Relaxed structures: Pm-3m YMg(110) on Pmc21 AlInN2(100) [wurtzite (11-20)]

3 cells of YMg(110) on 2 of AlInN2(100), with [1-10] along [001]; the film is strained by +1.0% and −0.2% in the plane and −0.3% along its normal. The learned potential PET-MAD placed the film on the substrate, for up to three pairs of terminations. DFT then relaxed up to 6 Å on each side of the interface, with the rest of the substrate held and the rest of the film rigid, and the same atoms of each slab alone.

The interface (24 Al, 24 In, 15 Mg, 48 N and 15 Y atoms), relaxed in r2SCAN+rVV10:
126
Lattice="5.3682 0 0 0 11.5243 0 0 0 44.8" pbc="T T F"
N 1.823 2.096 6.859
N 4.508 3.668 6.857
N 1.823 7.858 6.859
N 4.508 9.431 6.857
Al 0.074 2.176 7.172
Al 2.759 3.588 7.173
Al 0.074 7.938 7.172
Al 2.759 9.351 7.173
In 2.658 0.975 8.443
In 5.342 4.79 8.444
In 2.658 6.738 8.443
In 5.342 10.552 8.444
N 4.833 1.093 8.565
N 2.15 4.671 8.566
N 4.833 6.856 8.565
N 2.15 10.434 8.566
Al 0.015 1.969 10.201
N 1.902 2.084 10.153
N 4.587 3.679 10.152
Al 2.7 3.794 10.201
Al 0.015 7.731 10.201
N 1.902 7.846 10.153
N 4.587 9.441 10.152
Al 2.7 9.556 10.201
In 2.688 1.014 11.814
N 4.87 1.093 11.814
In 0.004 4.748 11.814
N 2.185 4.669 11.814
In 2.688 6.776 11.814
N 4.87 6.855 11.814
N 2.185 10.431 11.814
In 0.004 10.511 11.814
Al 0.011 1.957 13.458
N 1.888 2.109 13.458
N 4.572 3.653 13.458
Al 2.695 3.805 13.458
Al 0.011 7.719 13.458
N 1.888 7.871 13.458
N 4.572 9.415 13.458
Al 2.695 9.568 13.458
In 2.688 1.014 15.102
N 4.87 1.093 15.102
In 0.004 4.748 15.102
N 2.185 4.669 15.102
In 2.688 6.776 15.102
N 4.87 6.855 15.102
N 2.185 10.431 15.102
In 0.004 10.511 15.102
Al 0.011 1.957 16.746
N 1.888 2.109 16.746
N 4.572 3.653 16.746
Al 2.695 3.805 16.746
Al 0.011 7.719 16.746
N 1.888 7.871 16.746
N 4.572 9.415 16.746
Al 2.695 9.568 16.746
In 2.688 1.014 18.39
N 4.87 1.093 18.39
In 0.004 4.748 18.39
N 2.185 4.669 18.39
In 2.688 6.776 18.39
N 4.87 6.855 18.39
N 2.185 10.431 18.39
In 0.004 10.511 18.39
Al 0.011 1.957 20.034
N 1.888 2.109 20.034
N 4.572 3.653 20.034
Al 2.695 3.805 20.034
Al 0.011 7.719 20.034
N 1.888 7.871 20.034
N 4.572 9.415 20.034
Al 2.695 9.568 20.034
N 4.85 1.024 21.616
N 2.141 4.731 21.61
N 2.157 10.428 21.631
In 2.685 0.998 21.66
In 5.343 4.809 21.673
N 4.867 6.923 21.738
In 5.345 10.462 21.729
In 2.665 6.826 21.776
Al 5.345 1.954 23.182
N 4.465 3.615 23.169
Al 2.597 3.809 23.207
Al 2.665 9.671 23.246
N 1.847 2.086 23.252
Al 0.007 7.735 23.409
N 1.919 7.923 23.502
N 4.57 9.452 23.511
N 1.934 4.517 24.798
N 4.88 1.326 24.888
N 2.345 10.601 24.855
In 2.641 1.256 25.053
In 5.113 4.167 25.079
N 4.92 6.925 25.159
In 0.233 10.771 25.185
In 1.853 6.547 25.312
Y 3.649 8.84 25.716
Mg 2.201 3.814 26.764
Y 4.909 1.744 27.061
Y 4.5 6.014 27.229
Mg 2.109 11.109 27.428
Mg 1.453 8.072 27.747
Y 2.103 1.937 29.806
Mg 4.816 11.428 29.786
Mg 4.725 3.837 29.856
Y 1.989 5.716 29.913
Mg 4.723 7.8 29.907
Y 2.12 9.68 30.189
Mg 2.064 0.024 32.633
Y 4.749 1.945 32.633
Mg 2.064 3.865 32.633
Y 4.749 5.786 32.633
Mg 2.064 7.707 32.633
Y 4.749 9.627 32.633
Mg 4.754 0.025 35.265
Y 2.064 1.945 35.326
Mg 4.754 3.866 35.265
Y 2.064 5.787 35.326
Mg 4.754 7.708 35.265
Y 2.064 9.628 35.326
Y 4.749 1.945 37.843
Y 4.749 5.787 37.843
Y 4.749 9.628 37.843
Mg 2.065 0.026 37.972
Mg 2.065 3.867 37.972
Mg 2.065 7.708 37.972

The strained slab of Pm-3m YMg(110) alone (15 Mg and 15 Y atoms), relaxed in r2SCAN+rVV10:
30
Lattice="5.3682 0 0 0 11.5243 0 0 0 24" pbc="T T F"
Mg 2.029 0.043 6.651
Mg 2.029 3.884 6.651
Mg 2.029 7.726 6.651
Y 4.713 1.963 6.803
Y 4.713 5.804 6.803
Y 4.713 9.646 6.803
Y 2.03 1.963 9.303
Y 2.03 5.805 9.303
Y 2.03 9.646 9.303
Mg 4.718 0.042 9.389
Mg 4.718 3.884 9.389
Mg 4.718 7.725 9.389
Mg 2.029 0.042 12.01
Y 4.713 1.963 12.01
Mg 2.029 3.883 12.01
Y 4.713 5.804 12.01
Mg 2.029 7.725 12.01
Y 4.713 9.645 12.01
Mg 4.718 0.043 14.642
Mg 4.718 3.884 14.642
Mg 4.718 7.726 14.642
Y 2.029 1.963 14.703
Y 2.029 5.804 14.703
Y 2.029 9.646 14.703
Y 4.713 1.963 17.22
Y 4.713 5.805 17.22
Y 4.713 9.646 17.22
Mg 2.029 0.044 17.349
Mg 2.029 3.885 17.349
Mg 2.029 7.726 17.349

The interface (24 Al, 24 In, 15 Mg, 48 N and 15 Y atoms), relaxed in r2SCAN+rVV10:
126
Lattice="5.3682 0 0 0 11.5243 0 0 0 44.8" pbc="T T F"
In 2.756 0.914 7.114
N 4.811 1.071 7.072
N 2.125 4.695 7.075
In 0.07 4.851 7.112
In 2.756 6.677 7.114
N 4.811 6.833 7.072
N 2.125 10.457 7.075
In 0.07 10.613 7.112
Al 5.357 1.952 8.634
N 1.869 2.113 8.618
N 4.555 3.653 8.617
Al 2.674 3.813 8.634
Al 5.357 7.714 8.634
N 1.869 7.875 8.618
N 4.555 9.415 8.617
Al 2.674 9.576 8.634
In 2.675 1.01 10.297
N 4.859 1.095 10.3
N 2.175 4.669 10.302
In 5.359 4.753 10.298
In 2.675 6.772 10.297
N 4.859 6.857 10.3
N 2.175 10.431 10.302
In 5.359 10.515 10.298
Al 0.011 1.957 11.933
N 1.888 2.109 11.933
N 4.572 3.653 11.933
Al 2.695 3.805 11.933
Al 0.011 7.719 11.933
N 1.888 7.871 11.933
N 4.572 9.415 11.933
Al 2.695 9.568 11.933
In 2.688 1.014 13.577
N 4.87 1.093 13.577
In 0.004 4.748 13.577
N 2.185 4.669 13.577
In 2.688 6.776 13.577
N 4.87 6.855 13.577
N 2.185 10.431 13.577
In 0.004 10.511 13.577
Al 0.011 1.957 15.221
N 1.888 2.109 15.221
N 4.572 3.653 15.221
Al 2.695 3.805 15.221
Al 0.011 7.719 15.221
N 1.888 7.871 15.221
N 4.572 9.415 15.221
Al 2.695 9.568 15.221
In 2.688 1.014 16.865
N 4.87 1.093 16.865
In 0.004 4.748 16.865
N 2.185 4.669 16.865
In 2.688 6.776 16.865
N 4.87 6.855 16.865
N 2.185 10.431 16.865
In 0.004 10.511 16.865
Al 0.011 1.957 18.509
N 1.888 2.109 18.509
N 4.572 3.653 18.509
Al 2.695 3.805 18.509
Al 0.011 7.719 18.509
N 1.888 7.871 18.509
N 4.572 9.415 18.509
Al 2.695 9.568 18.509
In 2.688 1.014 20.153
N 4.87 1.093 20.153
In 0.004 4.748 20.153
N 2.185 4.669 20.153
In 2.688 6.776 20.153
N 4.87 6.855 20.153
N 2.185 10.431 20.153
In 0.004 10.511 20.153
Al 2.697 3.77 21.742
Al 0.018 1.946 21.779
N 1.905 2.068 21.845
N 4.58 3.652 21.815
Al 0.011 7.746 21.765
N 1.897 7.877 21.816
Al 2.702 9.581 21.772
N 4.588 9.454 21.859
N 2.124 4.697 23.281
N 4.833 6.838 23.343
N 4.843 1.08 23.383
N 2.148 10.446 23.379
In 5.312 4.738 23.507
In 2.648 6.772 23.475
In 2.658 1.036 23.602
In 5.333 10.5 23.616
Al 2.585 3.938 24.905
Al 2.652 9.506 24.903
Al 5.329 1.968 24.977
Al 5.331 7.571 25.002
N 4.481 3.657 25.228
N 1.823 7.869 25.225
N 1.847 2.191 25.279
N 4.5 9.306 25.325
Mg 0.442 4.777 26.74
Y 3.026 6.712 26.891
Mg 1.158 0.848 27.047
Mg 0.964 8.991 27.136
Y 3.467 2.787 27.237
Y 3.924 10.771 27.163
Y 0.699 6.761 29.686
Mg 3.434 8.668 29.69
Y 0.741 2.911 29.817
Mg 3.415 4.875 29.789
Mg 3.466 0.986 29.886
Y 0.822 10.635 29.85
Mg 0.765 1.004 32.46
Y 3.449 2.925 32.46
Mg 0.765 4.846 32.46
Y 3.449 6.766 32.46
Mg 0.765 8.687 32.46
Y 3.449 10.608 32.46
Mg 3.455 1.005 35.092
Mg 3.455 4.847 35.092
Mg 3.455 8.688 35.092
Y 0.765 2.925 35.153
Y 0.765 6.767 35.153
Y 0.765 10.608 35.153
Y 3.449 2.925 37.67
Y 3.449 6.767 37.67
Y 3.449 10.608 37.67
Mg 0.765 1.006 37.799
Mg 0.765 4.847 37.799
Mg 0.765 8.689 37.799
